Relaxed structures: Fm-3m NaCl(110) on I4/m Ga2Te5(101)

2 cells of NaCl(110) on 1 of Ga2Te5(101), with [1-12] along [1-1-1]; the film is strained by +2.1% and −5.0% in the plane and +0.3% along its normal. The learned potential PET-MAD placed the film on the substrate, for up to three pairs of terminations. DFT then relaxed up to 6 Å on each side of the interface, with the rest of the substrate held and the rest of the film rigid, and the same atoms of each slab alone.

The interface (20 Cl, 10 Ga, 20 Na and 25 Te atoms), relaxed in r2SCAN+rVV10:
75
Lattice="6.6256 0 0 1.7763 6.383 0 0 0 57.6" pbc="T T F"
Te 3.451 4.487 6.594
Te 6.546 1.798 7.591
Ga 2.31 2.756 8.033
Te 5.634 4.567 8.393
Te 3.327 0.951 9.622
Ga 0.714 0.62 9.85
Te 1.685 4.558 10.262
Te 6.384 1.681 12.092
Ga 7.345 5.58 12.508
Te 4.734 5.309 12.846
Te 2.256 1.714 13.812
Te 1.555 4.502 14.777
Ga 5.569 4.231 15.115
Te 4.754 1.747 15.531
Te 4.607 5.365 17.305
Ga 3.793 2.881 17.721
Te 1.181 2.61 18.059
Te 7.105 5.398 19.024
Te 4.628 1.803 19.99
Ga 2.016 1.532 20.327
Te 2.978 5.431 20.744
Te 1.055 2.666 22.517
Ga 0.24 0.182 22.934
Te 6.031 6.294 23.271
Te 3.553 2.699 24.237
Te 2.851 5.487 25.202
Ga 6.865 5.216 25.54
Te 6.051 2.732 25.956
Te 5.871 6.358 27.679
Ga 5.108 3.904 28.144
Te 2.501 3.585 28.554
Te 1.809 6.359 29.402
Te 5.965 2.773 30.421
Ga 3.403 2.319 30.701
Te 4.214 6.377 31.038
Cl 2.959 3.266 32.921
Na 0.93 1.472 33.317
Cl 5.428 0.001 33.362
Na 5.225 4.705 33.363
Na 4.247 1.524 35.198
Cl 6.365 3.118 35.224
Na 1.771 4.813 35.19
Cl 3.929 6.313 35.278
Cl 3.024 3.144 37.132
Na 0.933 1.531 37.225
Na 5.135 4.729 37.228
Cl 7.225 6.334 37.237
Na 4.24 1.541 39.182
Cl 6.341 3.137 39.182
Na 1.816 4.732 39.182
Cl 3.916 6.328 39.182
Na 0.928 1.541 41.151
Cl 3.028 3.137 41.151
Na 5.128 4.732 41.151
Cl 7.229 6.328 41.151
Na 4.24 1.541 43.12
Cl 6.341 3.137 43.12
Na 1.816 4.732 43.12
Cl 3.916 6.328 43.12
Na 0.928 1.541 45.089
Cl 3.028 3.137 45.089
Na 5.128 4.732 45.089
Cl 7.229 6.328 45.089
Na 4.241 1.544 47.018
Na 1.816 4.736 47.018
Cl 6.344 3.137 47.076
Cl 3.919 6.328 47.076
Cl 3.03 3.14 48.982
Cl 7.231 6.331 48.982
Na 0.929 1.541 49.117
Na 5.13 4.733 49.117
Na 4.241 1.545 50.799
Na 1.816 4.736 50.799
Cl 6.346 3.137 51.036
Cl 3.921 6.329 51.036

The strained slab of Fm-3m NaCl(110) alone (20 Cl and 20 Na atoms), relaxed in r2SCAN+rVV10:
40
Lattice="6.6256 0 0 1.7763 6.383 0 0 0 32" pbc="T T F"
Cl 3.023 3.128 7.099
Cl 7.224 6.319 7.099
Na 0.919 1.535 7.335
Na 5.12 4.727 7.335
Na 4.234 1.534 9.018
Na 1.809 4.725 9.018
Cl 6.333 3.13 9.152
Cl 3.909 6.322 9.152
Na 0.919 1.534 11.114
Cl 3.021 3.128 11.061
Na 5.119 4.726 11.114
Cl 7.222 6.319 11.061
Na 4.232 1.532 13.046
Cl 6.333 3.128 13.046
Na 1.808 4.724 13.046
Cl 3.908 6.319 13.046
Na 0.919 1.532 15.015
Cl 3.02 3.128 15.015
Na 5.12 4.724 15.015
Cl 7.221 6.319 15.015
Na 4.232 1.532 16.984
Cl 6.333 3.128 16.984
Na 1.808 4.724 16.984
Cl 3.908 6.319 16.984
Na 0.919 1.532 18.953
Cl 3.02 3.128 18.953
Na 5.12 4.724 18.953
Cl 7.221 6.319 18.953
Na 4.232 1.536 20.882
Cl 6.336 3.128 20.94
Na 1.808 4.727 20.882
Cl 3.911 6.319 20.94
Cl 3.022 3.131 22.847
Cl 7.223 6.323 22.847
Na 0.921 1.533 22.981
Na 5.122 4.724 22.981
Na 4.232 1.536 24.663
Na 1.808 4.727 24.663
Cl 6.337 3.128 24.901
Cl 3.913 6.32 24.901
